Relaxed structures from a DFT study of Hf(NMe2)4 adsorbed on bare InP(110)

They can include metastable forms and reference structures, such as a clean host or a free molecule. Learned potentials proposed many of the starting structures, and made any amorphous part.

A slab (C8H24HfIn30N4P30), relaxed in r2SCAN+rVV10 with the first 24 atoms held:
97
Lattice="12.4857 0 0 0 11.7716 0 0 0 33" pbc="T T F"
P 2.082 1.655 5
P 6.243 1.657 5.001
P 10.404 1.655 5
P 2.081 7.543 5.002
P 6.243 7.545 5.001
P 10.405 7.543 5.002
In 0 0.414 5.651
In 4.163 0.413 5.651
In 8.323 0.413 5.651
In 0 6.3 5.651
In 4.162 6.301 5.651
In 8.323 6.301 5.651
In 2.083 2.927 7.23
In 6.243 2.928 7.231
In 10.403 2.927 7.23
In 2.08 8.813 7.234
In 6.243 8.815 7.232
In 10.406 8.813 7.234
P 0 4.403 7.308
P 4.162 4.407 7.311
P 8.323 4.407 7.311
P 0 10.293 7.313
P 4.161 10.292 7.313
P 8.325 10.292 7.313
P 2.087 1.469 9.363
P 6.246 1.464 9.366
P 10.404 1.46 9.357
In 4.16 5.931 9.366
In 8.322 5.928 9.365
In 12.476 5.93 9.36
P 2.076 7.419 9.397
P 6.242 7.427 9.409
P 10.398 7.429 9.405
In 4.166 11.739 9.433
In 8.324 11.731 9.45
In 0.005 11.751 9.404
In 6.233 2.945 11.445
P 4.146 4.392 11.395
P 8.338 4.367 11.379
P 12.476 4.394 11.38
In 2.067 2.925 11.466
In 10.409 2.897 11.469
P 0.003 10.297 11.521
In 2.099 8.822 11.569
In 6.256 8.817 11.6
In 10.389 8.826 11.589
P 4.169 10.314 11.56
P 8.322 10.329 11.603
In 12.471 0.477 13.125
In 0.02 6.227 13.077
In 4.16 6.225 13.093
In 8.385 6.195 13.072
In 4.058 0.366 13.349
In 8.342 0.372 13.427
P 6.208 1.716 13.643
P 2.02 1.788 13.729
P 10.426 1.765 13.738
P 6.289 7.372 13.747
P 10.435 7.45 13.773
P 2.086 7.469 13.77
H 4.029 9.314 14.645
H 5.696 9.796 14.883
H 7.931 9.373 15.085
H 9.589 9.974 15.182
C 4.69 9.872 15.319
N 4.285 11.274 15.457
C 8.597 10.033 15.646
N 8.101 11.416 15.646
H 2.246 10.813 15.818
H 4.139 2.517 15.863
H 5.191 3.925 15.931
Hf 6.115 0.416 16.171
H 10.021 0.393 16.196
H 4.694 9.354 16.283
C 3.074 11.368 16.277
H 2.761 0.636 16.384
C 8.974 0.454 16.513
H 8.703 1.513 16.46
C 4.818 3.071 16.52
H 8.698 9.641 16.664
N 5.907 2.239 16.992
H 6.71 9.369 17.316
H 3.261 10.946 17.272
H 4.224 3.46 17.358
H 7.326 3.761 17.372
H 8.903 0.113 17.554
C 6.786 2.953 17.888
N 6.046 11.26 17.999
C 6.426 9.878 18.236
H 7.522 2.278 18.33
H 6.223 3.413 18.713
H 5.595 9.309 18.681
H 7.272 9.807 18.936
H 5.25 1.094 19.098
C 5.577 0.067 19.247
H 4.732 11.264 19.653
H 6.365 0.056 20.015

A slab (C8H24HfIn30N4P30), relaxed in r2SCAN+rVV10 with the first 24 atoms held:
97
Lattice="12.4857 0 0 0 11.7716 0 0 0 33" pbc="T T F"
P 2.082 1.655 5
P 6.243 1.657 5.001
P 10.404 1.655 5
P 2.081 7.543 5.002
P 6.243 7.545 5.001
P 10.405 7.543 5.002
In 0 0.414 5.651
In 4.163 0.413 5.651
In 8.323 0.413 5.651
In 0 6.3 5.651
In 4.162 6.301 5.651
In 8.323 6.301 5.651
In 2.083 2.927 7.23
In 6.243 2.928 7.231
In 10.403 2.927 7.23
In 2.08 8.813 7.234
In 6.243 8.815 7.232
In 10.406 8.813 7.234
P 0 4.403 7.308
P 4.162 4.407 7.311
P 8.323 4.407 7.311
P 0 10.293 7.313
P 4.161 10.292 7.313
P 8.325 10.292 7.313
P 2.08 1.459 9.357
P 6.238 1.464 9.366
P 10.398 1.47 9.366
In 0.006 5.927 9.362
In 4.161 5.926 9.367
In 8.324 5.931 9.365
P 2.083 7.425 9.404
P 6.242 7.425 9.408
P 10.408 7.42 9.399
In 4.16 11.731 9.448
In 8.318 11.741 9.433
In 12.479 11.751 9.405
P 0.007 4.394 11.384
P 4.142 4.361 11.38
P 8.336 4.388 11.39
In 2.071 2.891 11.471
In 6.249 2.94 11.451
In 10.415 2.925 11.472
P 12.477 10.301 11.524
In 2.087 8.825 11.584
In 6.226 8.814 11.597
In 10.381 8.825 11.57
P 4.156 10.319 11.592
P 8.311 10.32 11.563
In 0.005 0.481 13.133
In 4.089 6.192 13.068
In 8.324 6.22 13.086
In 12.464 6.231 13.078
In 4.133 0.348 13.421
In 8.416 0.378 13.354
P 6.261 1.703 13.642
P 2.056 1.76 13.74
P 10.454 1.794 13.742
P 6.191 7.359 13.739
P 2.048 7.458 13.774
P 10.394 7.467 13.768
H 8.363 9.326 14.441
H 6.739 9.797 14.895
H 4.621 9.376 15.106
C 7.785 9.819 15.231
H 2.968 9.922 15.385
N 8.234 11.195 15.465
N 4.442 11.434 15.605
C 4.005 10.036 15.722
H 10.245 10.559 15.655
H 6.665 4.167 15.981
H 5.122 3.335 16.138
H 7.87 9.201 16.129
H 2.551 0.445 16.212
Hf 6.448 0.393 16.181
C 9.513 11.185 16.181
H 9.92 0.421 16.251
C 3.607 0.48 16.502
H 3.898 1.536 16.457
C 6.08 3.501 16.634
H 8.74 3.047 16.848
H 4.052 9.688 16.76
N 6.773 2.254 16.859
H 9.38 10.775 17.19
H 6.205 9.293 17.345
H 3.702 0.132 17.538
C 8.065 2.463 17.49
H 5.896 4.031 17.579
H 8.551 1.507 17.711
N 6.392 11.291 18.033
C 6.305 9.859 18.271
H 7.961 2.996 18.446
H 7.193 9.483 18.801
H 5.433 9.616 18.897
H 6.391 1.288 19.169
C 6.378 0.21 19.311
H 5.476 11.723 19.885
H 7.241 11.696 19.932

A slab (C8H24HfIn30N4P30), relaxed in r2SCAN+rVV10 with the first 24 atoms held:
97
Lattice="12.4857 0 0 0 11.7716 0 0 0 33" pbc="T T F"
P 2.082 1.655 5
P 6.243 1.657 5.001
P 10.404 1.655 5
P 2.081 7.543 5.002
P 6.243 7.545 5.001
P 10.405 7.543 5.002
In 0 0.414 5.651
In 4.163 0.413 5.651
In 8.323 0.413 5.651
In 0 6.3 5.651
In 4.162 6.301 5.651
In 8.323 6.301 5.651
In 2.083 2.927 7.23
In 6.243 2.928 7.231
In 10.403 2.927 7.23
In 2.08 8.813 7.234
In 6.243 8.815 7.232
In 10.406 8.813 7.234
P 0 4.403 7.308
P 4.162 4.407 7.311
P 8.323 4.407 7.311
P 0 10.293 7.313
P 4.161 10.292 7.313
P 8.325 10.292 7.313
P 2.08 1.458 9.357
P 6.238 1.464 9.366
P 10.398 1.47 9.366
In 0.007 5.927 9.362
In 4.161 5.926 9.367
In 8.325 5.931 9.364
P 2.084 7.426 9.404
P 6.242 7.424 9.407
P 10.409 7.419 9.398
In 4.16 11.731 9.449
In 8.319 11.741 9.431
In 12.479 11.751 9.405
P 0.01 4.395 11.385
P 4.143 4.36 11.38
P 8.337 4.388 11.389
In 2.073 2.889 11.473
In 6.25 2.94 11.451
In 10.418 2.926 11.471
P 12.477 10.3 11.524
In 2.088 8.825 11.585
In 6.226 8.812 11.597
In 10.382 8.825 11.569
P 4.158 10.319 11.593
P 8.312 10.318 11.559
In 0.007 0.48 13.132
In 4.087 6.191 13.067
In 8.324 6.219 13.086
In 12.465 6.232 13.079
In 8.421 0.378 13.347
In 4.139 0.347 13.425
P 6.267 1.703 13.642
P 2.06 1.756 13.741
P 10.457 1.794 13.74
P 6.189 7.356 13.738
P 2.049 7.459 13.775
P 10.393 7.467 13.768
H 8.342 9.32 14.412
H 6.727 9.81 14.874
H 4.614 9.375 15.131
C 7.774 9.815 15.207
H 2.966 9.941 15.408
N 8.245 11.183 15.449
H 10.245 10.513 15.623
N 4.456 11.44 15.612
C 4.006 10.047 15.742
H 6.689 4.156 15.972
H 7.854 9.188 16.1
Hf 6.467 0.387 16.181
H 9.951 0.377 16.231
H 2.574 0.467 16.226
H 5.145 3.336 16.167
C 9.527 11.147 16.157
H 3.928 1.556 16.443
C 3.632 0.501 16.505
C 6.114 3.497 16.641
H 8.774 3.031 16.796
H 4.05 9.708 16.784
N 6.805 2.248 16.857
H 9.393 10.734 17.165
H 6.207 9.286 17.339
H 3.734 0.167 17.545
C 8.111 2.454 17.457
H 5.954 4.033 17.587
H 8.599 1.498 17.674
N 6.428 11.279 18.03
C 6.327 9.847 18.265
H 8.031 2.994 18.411
H 7.219 9.458 18.779
H 5.462 9.613 18.903
H 6.476 1.272 19.172
C 6.449 0.193 19.311
H 5.554 11.718 19.9
H 7.319 11.665 19.914

A slab (C8H24HfIn30N4P30), relaxed in r2SCAN+rVV10 with the first 24 atoms held:
97
Lattice="12.4857 0 0 0 11.7716 0 0 0 33" pbc="T T F"
P 2.082 1.655 5
P 6.243 1.657 5.001
P 10.404 1.655 5
P 2.081 7.543 5.002
P 6.243 7.545 5.001
P 10.405 7.543 5.002
In 0 0.414 5.651
In 4.163 0.413 5.651
In 8.323 0.413 5.651
In 0 6.3 5.651
In 4.162 6.301 5.651
In 8.323 6.301 5.651
In 2.083 2.927 7.23
In 6.243 2.928 7.231
In 10.403 2.927 7.23
In 2.08 8.813 7.234
In 6.243 8.815 7.232
In 10.406 8.813 7.234
P 0 4.403 7.308
P 4.162 4.407 7.311
P 8.323 4.407 7.311
P 0 10.293 7.313
P 4.161 10.292 7.313
P 8.325 10.292 7.313
P 2.085 1.466 9.366
P 6.243 1.459 9.357
P 10.409 1.472 9.367
In 4.161 5.925 9.367
In 8.313 5.93 9.365
In 12.481 5.929 9.361
P 2.079 7.422 9.408
P 6.236 7.428 9.403
P 10.399 7.418 9.397
In 0.003 11.744 9.43
In 4.162 11.731 9.45
In 8.329 11.751 9.404
In 2.067 2.944 11.449
P 4.177 4.361 11.382
P 8.307 4.398 11.389
P 12.467 4.391 11.389
In 6.246 2.889 11.474
In 10.386 2.93 11.472
P 8.33 10.299 11.523
In 2.095 8.812 11.597
In 6.232 8.827 11.585
In 10.425 8.823 11.567
P 0.009 10.317 11.555
P 4.162 10.32 11.595
In 8.311 0.479 13.13
In 0 6.221 13.088
In 4.234 6.194 13.068
In 8.339 6.237 13.083
In 12.377 0.375 13.34
In 4.175 0.346 13.43
P 2.047 1.699 13.634
P 6.258 1.753 13.741
P 10.346 1.794 13.739
P 2.133 7.36 13.741
P 6.27 7.466 13.779
P 10.414 7.469 13.769
H 12.484 9.314 14.408
H 1.603 9.83 14.877
H 3.707 9.404 15.205
C 0.555 9.817 15.205
N 0.06 11.176 15.446
H 5.344 9.993 15.492
H 10.554 10.476 15.594
N 3.837 11.483 15.627
C 4.298 10.099 15.806
H 1.428 4.185 15.92
H 3.007 3.429 16.103
H 0.482 9.188 16.097
C 11.256 11.121 16.137
H 10.817 0.344 16.208
Hf 1.809 0.421 16.176
H 5.698 0.561 16.241
H 4.322 1.629 16.409
C 4.636 0.583 16.506
C 2.038 3.555 16.587
N 1.403 2.281 16.819
H 11.887 2.983 16.799
H 4.239 9.791 16.856
H 11.383 10.708 17.146
C 0.101 2.437 17.447
H 2.062 9.344 17.396
H 2.184 4.106 17.526
H 4.527 0.276 17.554
H 12.143 1.462 17.675
N 1.86 11.352 18.044
C 1.95 9.925 18.311
H 0.179 2.981 18.399
H 1.058 9.556 18.837
H 2.816 9.698 18.95
H 1.84 1.372 19.144
C 1.86 0.296 19.308
H 0.994 0.019 19.928
H 2.76 0.057 19.894

A slab (C8H24HfIn30N4P30), relaxed in r2SCAN+rVV10 with the first 24 atoms held:
97
Lattice="12.4857 0 0 0 11.7716 0 0 0 33" pbc="T T F"
P 2.082 1.655 5
P 6.243 1.657 5.001
P 10.404 1.655 5
P 2.081 7.543 5.002
P 6.243 7.545 5.001
P 10.405 7.543 5.002
In 0 0.414 5.651
In 4.163 0.413 5.651
In 8.323 0.413 5.651
In 0 6.3 5.651
In 4.162 6.301 5.651
In 8.323 6.301 5.651
In 2.083 2.927 7.23
In 6.243 2.928 7.231
In 10.403 2.927 7.23
In 2.08 8.813 7.234
In 6.243 8.815 7.232
In 10.406 8.813 7.234
P 0 4.403 7.308
P 4.162 4.407 7.311
P 8.323 4.407 7.311
P 0 10.293 7.313
P 4.161 10.292 7.313
P 8.325 10.292 7.313
In 0 0.011 9.39
In 4.16 0.012 9.391
In 8.327 0.012 9.391
P 2.08 1.511 9.394
P 6.243 1.508 9.385
P 10.406 1.511 9.395
In 0 5.885 9.394
In 4.158 5.902 9.384
In 8.328 5.902 9.385
P 2.076 7.392 9.39
P 6.243 7.394 9.392
P 10.41 7.392 9.39
In 6.243 2.966 11.508
P 0 4.404 11.484
P 4.15 4.417 11.458
P 8.337 4.417 11.459
In 2.086 8.807 11.549
In 10.4 8.806 11.549
P 0 10.276 11.457
P 4.165 10.287 11.46
P 8.322 10.286 11.46
In 2.082 2.919 11.561
In 10.405 2.919 11.562
In 6.243 8.805 11.556
In 0.001 0.388 13.118
In 0 6.304 13.14
In 4.155 6.287 13.144
In 8.33 6.288 13.145
In 4.145 0.37 13.164
In 8.343 0.369 13.164
P 6.245 1.646 13.692
P 2.07 1.632 13.786
P 10.418 1.631 13.787
P 2.082 7.548 13.79
P 6.242 7.531 13.786
P 10.404 7.548 13.79
H 3.413 4.053 14.947
H 5.179 4.261 14.893
H 7.34 4.252 14.89
H 4.953 10.604 14.917
H 7.538 10.605 14.917
H 9.104 4.037 14.971
C 8.186 4.144 15.579
C 4.323 4.154 15.57
C 5.053 10.9 15.997
C 7.438 10.901 15.997
H 4.226 5.09 16.147
H 8.279 5.081 16.155
N 6.245 11.65 16.245
H 4.16 11.47 16.274
H 8.331 11.472 16.273
N 4.5 3.007 16.429
N 7.991 3 16.439
H 5.026 9.939 16.532
H 7.465 9.94 16.531
Hf 6.243 1.931 16.628
H 2.435 2.671 16.74
H 10.049 2.65 16.772
C 9.123 2.838 17.334
C 3.357 2.851 17.311
H 9.286 3.737 17.948
H 3.195 3.75 17.925
H 3.511 2.009 17.989
H 8.957 1.998 18.012
N 6.231 1.667 18.648
H 6.223 3.768 18.806
H 6.236 11.362 18.867
C 6.225 2.879 19.446
C 6.23 0.49 19.483
H 5.344 0.455 20.136
H 7.111 0.46 20.145
H 5.337 2.936 20.093
H 7.11 2.943 20.097
